Relaxed surfaces of InSe (R-3)

Miller indices refer to the conventional cell with roughly a = 26.9 Å, c = 4.0 Å. A slab's termination, or an adsorbate's site, needn't be the most stable one. Unless it was free, the lattice is the bulk crystal's, which may come from another functional.

A (11-20) slab (12 In and 12 Se atoms), relaxed in r2SCAN+rVV10 with the first 14 atoms held:
24
Lattice="3.9461 0 0 1.3154 15.6752 0 0 0 25.4964" pbc="T T F"
In 2.129 3.882 10.394
In 3.445 12.287 10.63
Se 1.204 8.19 10.694
Se 1.414 13.926 11.282
Se 2.73 1.564 11.602
In 3.132 9.699 11.603
In 1.817 6.019 12.149
In 0.814 1.819 13.347
Se 3.847 6.273 13.894
In 4.76 13.814 13.893
Se 2.532 9.587 14.214
Se 2.742 15.322 14.803
In 4.448 11.225 14.866
In 0.502 3.956 15.102
In 3.947 2.364 6.599
Se 1.958 0.591 7.968
Se 3.318 12.615 8.061
In 1.318 14.51 8.328
Se 4.101 4.176 8.73
Se 2.476 3.662 16.766
In 2.628 9.003 17.169
Se 4.574 10.898 17.435
Se 0.672 7.246 17.528
In 2.63 5.473 18.898

A (10-10) slab (24 In and 24 Se atoms), relaxed in r2SCAN+rVV10 with the first 18 atoms held:
48
Lattice="3.9461 0 0 0 27.1503 0 0 0 29.6456" pbc="T T F"
In 3.132 22.481 11.435
In 0.502 25.941 12.803
In 2.129 7.387 13.004
In 1.817 19.218 12.961
Se 1.216 21.829 13.074
In 0.814 1.519 13.254
Se 0.099 5.642 13.258
Se 3.834 18.308 14.47
Se 2.73 2.612 14.638
Se 3.847 24.538 15.008
Se 2.742 8.842 15.176
Se 2.532 21.509 16.387
In 1.817 25.631 16.392
Se 1.414 5.322 16.572
In 0.501 19.764 16.642
In 0.814 7.932 16.684
In 2.129 1.209 16.843
In 3.445 4.669 18.211
Se 1.856 11.391 6.926
Se 1.534 22.02 7.304
In 3.829 12.141 8.294
Se 1.513 8.02 8.433
Se 3.788 18.652 8.779
In 3.513 21.534 8.793
In 3.479 6.492 9.189
In 3.792 14.525 9.774
In 1.828 18.244 10.386
Se 1.513 2.671 10.842
Se 3.787 10.95 10.824
In 1.804 9.259 10.913
In 3.512 4.37 11.004
Se 1.819 15.583 11.1
Se 2.505 25.13 11.291
Se 0.125 2.02 18.354
Se 0.812 11.568 18.545
In 3.065 22.78 18.642
In 0.827 17.891 18.732
Se 2.79 16.2 18.822
Se 1.118 24.48 18.803
In 0.803 8.906 19.259
In 2.784 12.626 19.872
In 3.098 20.658 20.457
In 3.064 5.616 20.852
Se 2.789 8.498 20.867
Se 1.118 19.13 21.212
In 2.748 15.009 21.352
Se 1.096 5.13 22.342
Se 0.775 15.759 22.72

A (12-30) slab (48 In and 48 Se atoms), relaxed in r2SCAN+rVV10 with the first 38 atoms held:
96
Lattice="3.9461 0 0 0 71.833 0 0 0 26.0073" pbc="T T F"
In 3.444 31.139 11.027
In 3.132 61.163 11.059
In 3.445 13.749 11.204
Se 1.216 66.86 11.251
In 0.501 47.49 11.396
In 1.817 7.306 11.511
Se 1.427 29.464 11.572
In 3.132 11.023 11.671
In 3.444 71.072 11.734
Se 1.204 52.631 11.833
In 0.814 2.956 11.894
In 2.129 34.605 12.009
Se 1.414 15.235 12.154
In 3.132 68.346 12.201
In 3.444 20.932 12.346
In 3.132 50.956 12.378
Se 0.099 33.039 12.821
Se 1.204 60.797 12.782
Se 1.427 0.548 12.913
Se 0.099 18.428 13.095
Se 3.847 7.226 13.273
Se 2.519 25.107 13.455
Se 3.847 64.449 13.546
Se 2.742 36.69 13.585
In 0.502 4.723 14.021
In 0.814 46.531 13.99
Se 2.532 10.42 14.213
In 0.814 29.142 14.166
In 1.817 62.883 14.358
In 3.132 22.699 14.473
Se 2.742 44.856 14.534
In 0.502 26.416 14.633
In 0.814 14.631 14.697
Se 2.519 68.024 14.795
In 2.129 18.348 14.856
In 3.445 49.997 14.972
Se 2.73 30.628 15.116
In 0.501 11.906 15.163
Se 1.256 65.108 6.634
Se 1.509 48.532 6.693
Se 1.215 60.864 7.174
Se 1.441 33.686 7.488
Se 0.417 5.994 7.805
In 3.24 66.647 7.784
In 3.471 47.577 7.915
Se 3.268 52.067 7.853
Se 3.234 57.295 7.937
In 1.282 15.275 8.062
In 1.203 63.196 8.34
Se 3.267 13.463 8.621
Se 3.767 37.171 8.65
In 3.195 59.804 8.641
In 3.402 32.578 8.662
In 1.265 55.742 8.875
In 1.29 68.686 9.007
Se 3.219 17.343 9.087
Se 3.292 70.586 9.129
In 1.294 52.802 9.222
In 2.4 5.575 9.314
In 1.789 35.881 9.525
Se 0.038 45.723 9.586
Se 3.17 63.652 10.018
Se 2.758 3.011 10.18
Se 1.193 9.735 10.52
In 1.238 18.194 10.527
Se 1.483 20.863 10.594
Se 2.544 49.124 10.588
In 0.848 36.26 15.318
In 0.514 66.377 15.269
Se 2.463 4.793 15.781
In 2.704 7.452 15.818
Se 2.753 15.925 15.849
Se 1.414 48.392 15.799
Se 1.196 22.618 16.178
Se 1.332 33.833 16.19
In 2.169 61.575 16.826
Se 3.295 51.734 16.877
In 1.567 20.039 17.069
In 2.381 44.547 17.137
Se 0.723 8.313 17.27
Se 0.17 25.984 17.283
In 3.016 37.439 17.377
In 2.098 41.628 17.391
Se 0.19 60.198 17.564
In 0.534 64.859 17.601
In 2.142 27.69 17.72
Se 0.681 12.187 17.753
In 2.165 30.522 17.752
Se 0.083 39.939 17.907
In 3.348 34.381 18.035
In 2.665 10.363 18.252
In 1.32 50.353 18.256
Se 0.406 45.433 18.431
Se 3.547 19.756 18.61
Se 2.497 63.72 18.789
Se 0.171 31.61 18.983
